Relaxed structures: Pbam Y4C5(100) on Ibam SiSe2(110)

3 cells of Y4C5(100) on 4 of SiSe2(110), with [001] along [1-10]; the film is strained by +3.4% and −2.0% in the plane and −0.5% along its normal. The learned potential PET-MAD placed the film on the substrate, for up to three pairs of terminations. DFT then relaxed up to 6 Å on each side of the interface, with the rest of the substrate held and the rest of the film rigid, and the same atoms of each slab alone.

The interface (60 C, 64 Se, 32 Si and 48 Y atoms), relaxed in r2SCAN+rVV10:
204
Lattice="0 11.3601 0 -11.7015 0 0 0 0 48" pbc="T T F"
Se -5.868 3.573 7.337
Se -0.018 3.573 7.337
Se -8.794 9.253 7.337
Se -2.943 9.253 7.337
Se -8.796 5.561 8.677
Se -2.945 5.561 8.677
Se -5.87 11.241 8.677
Se -0.019 11.241 8.677
Si -10.257 3.853 9.061
Si -7.332 3.853 9.06
Si -4.407 3.853 9.061
Si -1.481 3.853 9.06
Si -10.257 9.533 9.06
Si -7.332 9.533 9.061
Si -4.406 9.533 9.06
Si -1.481 9.533 9.061
Se -8.797 2.138 9.412
Se -2.946 2.138 9.412
Se -5.871 7.819 9.412
Se -0.021 7.819 9.412
Se -5.869 4.134 10.788
Se -0.018 4.134 10.788
Se -8.794 9.814 10.788
Se -2.943 9.814 10.788
Se -5.851 0.337 12.457
Se 0 0.337 12.457
Se -8.776 6.017 12.457
Se -2.925 6.017 12.457
Se -8.776 2.368 13.722
Se -2.925 2.368 13.722
Se -5.851 8.048 13.722
Se 0 8.048 13.722
Si -10.239 0.674 14.178
Si -7.314 0.674 14.178
Si -4.388 0.674 14.178
Si -1.463 0.674 14.178
Si -10.239 6.354 14.178
Si -7.314 6.354 14.178
Si -4.388 6.354 14.178
Si -1.463 6.354 14.178
Se -5.851 4.661 14.634
Se 0 4.661 14.634
Se -8.776 10.341 14.634
Se -2.925 10.341 14.634
Se -5.851 1.011 15.899
Se 0 1.011 15.899
Se -8.776 6.691 15.899
Se -2.925 6.691 15.899
Se -8.776 2.84 17.556
Se -2.925 2.84 17.556
Se -5.851 8.52 17.556
Se 0 8.52 17.556
Se -5.851 4.871 18.821
Se 0 4.871 18.821
Se -8.776 10.551 18.821
Se -2.925 10.551 18.821
Si -10.239 3.177 19.277
Si -7.314 3.177 19.277
Si -4.388 3.177 19.277
Si -1.463 3.177 19.277
Si -10.239 8.857 19.277
Si -7.314 8.857 19.277
Si -4.388 8.857 19.277
Si -1.463 8.857 19.277
Se -5.851 1.484 19.733
Se 0 1.484 19.733
Se -8.776 7.164 19.733
Se -2.925 7.164 19.733
Se -8.776 3.514 20.998
Se -2.925 3.514 20.998
Se -5.851 9.194 20.998
Se 0 9.194 20.998
Se -3.513 10.987 22.69
Se -5.185 4.025 23.113
Se -11.6 1.256 23.189
Se -11.247 6.444 23.445
Se -7.679 6.465 23.749
Se -8.648 10.1 23.763
Si -1.772 0.224 23.982
Se -3.096 7.139 23.981
Si -10.454 11.124 24.49
Si -6.934 4.362 24.698
Si -4 5.134 24.659
Si -4.654 11.186 24.76
Si -9.556 6.38 24.896
Se -1.887 4.105 24.96
Se -0.635 9.823 25.037
Si -1.196 6.367 25.077
Se -6.404 1.165 25.189
Se -5.404 9.194 25.453
Se -2.932 1.21 25.652
Si -7.358 10.469 25.901
Se -9.742 4.533 26.379
Se -5.437 5.179 26.383
Se -9.902 0.826 26.451
Se -9.706 8.07 26.503
Y -0.78 0.496 27.588
Y -0.712 4.457 27.584
Y -0.677 8.131 27.591
C -2.978 8.159 28.338
C -2.932 4.407 28.444
C -2.997 0.552 28.505
Y -9.302 10.109 28.47
Y -9.501 2.572 28.589
Y -9.455 6.281 28.658
C -4.035 8.167 29.026
C -4.109 0.581 29.094
C -4.008 4.357 29.1
C -0.208 10.066 29.143
C -0.201 2.505 29.151
C -0.193 6.308 29.244
Y -2.478 2.479 30.009
Y -2.491 6.299 30.013
Y -2.482 10.039 30.008
C -9.158 0.631 30.098
C -7.852 0.616 30.135
C -9.158 8.231 30.14
C -9.188 4.382 30.189
C -7.877 4.391 30.18
C -7.853 8.197 30.156
Y -11.402 0.597 30.812
Y -11.405 8.209 30.843
Y -11.433 4.395 30.861
Y -5.587 0.603 31.004
Y -5.581 4.385 30.972
Y -5.564 8.181 30.962
C -3.274 4.39 31.747
C -3.269 8.177 31.749
C -3.256 0.6 31.766
C -1.95 0.593 31.912
Y -8.365 2.496 31.874
Y -8.352 6.296 31.882
C -1.964 8.174 31.93
Y -8.357 10.082 31.873
C -1.979 4.384 31.962
C -6.058 2.502 32.624
C -6.058 6.287 32.613
C -6.059 10.071 32.62
C -10.089 0.601 33.079
C -10.088 4.395 33.088
C -10.091 8.184 33.095
Y -3.774 2.498 33.292
Y -3.773 6.287 33.289
Y -3.774 10.067 33.288
C -8.832 0.609 33.486
C -8.832 4.395 33.486
C -8.832 8.182 33.486
Y -6.571 0.606 34.192
Y -6.571 4.393 34.192
Y -6.571 8.18 34.192
Y -0.723 0.602 34.272
Y -0.723 4.388 34.272
Y -0.723 8.175 34.272
C -2.978 0.605 34.976
C -2.978 4.392 34.976
C -2.978 8.178 34.976
C -4.274 0.608 35.24
Y -9.62 2.485 35.158
C -4.274 4.395 35.24
Y -9.62 6.272 35.158
C -4.274 8.182 35.24
Y -9.62 10.059 35.158
C -0.212 2.491 35.858
C -0.212 6.278 35.858
C -0.212 10.065 35.858
C -7.888 0.598 36.519
C -7.888 4.385 36.519
C -7.888 8.172 36.519
Y -2.53 2.496 36.55
Y -2.53 6.283 36.55
Y -2.53 10.069 36.55
C -9.185 0.602 36.75
C -9.185 4.388 36.75
C -9.185 8.175 36.75
Y -11.471 0.601 37.506
Y -5.607 0.605 37.501
Y -11.471 4.387 37.506
Y -5.607 4.392 37.501
Y -11.471 8.174 37.506
Y -5.607 8.178 37.501
C -3.394 0.609 38.226
C -3.394 4.395 38.226
C -3.394 8.182 38.226
C -2.071 0.604 38.273
C -2.071 4.391 38.273
C -2.071 8.177 38.273
Y -8.432 2.495 38.451
Y -8.432 6.282 38.451
Y -8.432 10.069 38.451
C -6.054 2.497 39.231
C -6.054 6.284 39.231
C -6.054 10.071 39.231
C -9.883 0.604 39.444
C -9.883 4.39 39.444
C -9.883 8.177 39.444
Y -3.676 2.5 39.701
Y -3.676 6.287 39.701
Y -3.676 10.073 39.701
C -8.793 0.602 40.098
C -8.793 4.389 40.098
C -8.793 8.175 40.098
Y -6.482 0.604 40.697
Y -6.482 4.39 40.697
Y -6.482 8.177 40.697

The strained slab of Pbam Y4C5(100) alone (60 C and 48 Y atoms), relaxed in r2SCAN+rVV10:
108
Lattice="0 11.3601 0 -11.7015 0 0 0 0 26.88" pbc="T T F"
Y -0.605 0.6 6.954
Y -0.605 4.387 6.954
Y -0.605 8.173 6.954
C -2.897 0.6 7.542
C -2.897 4.386 7.542
C -2.897 8.173 7.542
Y -9.492 2.494 7.911
Y -9.492 6.28 7.911
Y -9.492 10.067 7.911
C -3.98 0.6 8.205
C -3.98 4.386 8.205
C -3.98 8.173 8.205
C -0.121 2.493 8.385
C -0.121 6.28 8.385
C -0.121 10.067 8.385
Y -2.481 2.493 9.213
Y -2.481 6.28 9.213
Y -2.481 10.066 9.213
C -9.113 0.6 9.367
C -7.799 0.6 9.382
C -9.113 4.387 9.367
C -7.799 4.386 9.382
C -9.113 8.174 9.367
C -7.799 8.173 9.382
Y -11.366 0.6 10.122
Y -11.366 4.387 10.122
Y -11.366 8.174 10.122
Y -5.507 0.599 10.174
Y -5.507 4.386 10.174
Y -5.507 8.173 10.174
C -3.216 0.599 10.958
C -3.216 4.385 10.958
C -3.216 8.172 10.958
C -1.901 0.598 11.096
Y -8.289 2.493 11.09
C -1.901 4.384 11.096
Y -8.289 6.28 11.09
C -1.901 8.171 11.096
Y -8.289 10.066 11.09
C -5.993 2.492 11.832
C -5.993 6.279 11.832
C -5.993 10.066 11.832
C -10.028 0.597 12.33
C -10.028 4.383 12.33
C -10.028 8.17 12.33
Y -3.709 2.491 12.494
Y -3.709 6.278 12.494
Y -3.709 10.065 12.494
C -8.766 0.6 12.7
C -8.766 4.386 12.7
C -8.766 8.173 12.7
Y -6.504 0.598 13.406
Y -6.504 4.384 13.406
Y -6.504 8.171 13.406
Y -0.656 0.593 13.486
Y -0.656 4.38 13.486
Y -0.656 8.166 13.486
C -2.911 0.596 14.19
C -2.911 4.383 14.19
C -2.911 8.17 14.19
Y -9.553 2.477 14.371
Y -9.553 6.263 14.371
Y -9.553 10.05 14.371
C -4.208 0.6 14.454
C -4.208 4.386 14.454
C -4.208 8.173 14.454
C -0.146 2.482 15.072
C -0.146 6.269 15.072
C -0.146 10.056 15.072
C -7.821 0.59 15.733
C -7.821 4.376 15.733
C -7.821 8.163 15.733
Y -2.463 2.487 15.764
Y -2.463 6.274 15.764
Y -2.463 10.06 15.764
C -9.118 0.593 15.963
C -9.118 4.38 15.963
C -9.118 8.166 15.963
Y -11.404 0.592 16.719
Y -5.54 0.596 16.715
Y -11.404 4.379 16.719
Y -5.54 4.383 16.715
Y -11.404 8.165 16.719
Y -5.54 8.17 16.715
C -3.328 0.6 17.44
C -3.328 4.387 17.44
C -3.328 8.173 17.44
C -2.005 0.595 17.487
C -2.005 4.382 17.487
C -2.005 8.169 17.487
Y -8.365 2.486 17.665
Y -8.365 6.273 17.665
Y -8.365 10.06 17.665
C -5.988 2.489 18.444
C -5.988 6.275 18.444
C -5.988 10.062 18.444
C -9.816 0.595 18.658
C -9.816 4.382 18.658
C -9.816 8.168 18.658
Y -3.61 2.491 18.915
Y -3.61 6.278 18.915
Y -3.61 10.065 18.915
C -8.727 0.593 19.312
C -8.727 4.38 19.312
C -8.727 8.167 19.312
Y -6.415 0.595 19.91
Y -6.415 4.381 19.91
Y -6.415 8.168 19.91
